Relaxed structures from a DFT study of gaseous VOF; name: fluorooxovanadium

They can include metastable forms and fragments. An ion may have rearranged or come apart. Learned potentials proposed many of the starting structures.

The neutral form of VOF (1 F, 1 O and 1 V atoms, triplet), relaxed in ωB97X-D3(BJ):
3
pbc="F F F"
V -0.275 0.104 -0.096
O -0.732 -1.381 -0.402
F 1.007 1.276 0.498

The cation of VOF (1 F, 1 O and 1 V atoms, charge +1, doublet), relaxed in ωB97X-D3(BJ):
3
pbc="F F F"
V -0.474 0.269 -0.15
O -0.491 -1.238 -0.294
F 0.966 0.969 0.445

The anion of VOF (1 F, 1 O and 1 V atoms, charge -1, quartet), relaxed in ωB97X-D3(BJ):
3
pbc="F F F"
V -0.34 0.157 -0.111
O -0.713 -1.412 -0.392
F 1.053 1.255 0.503
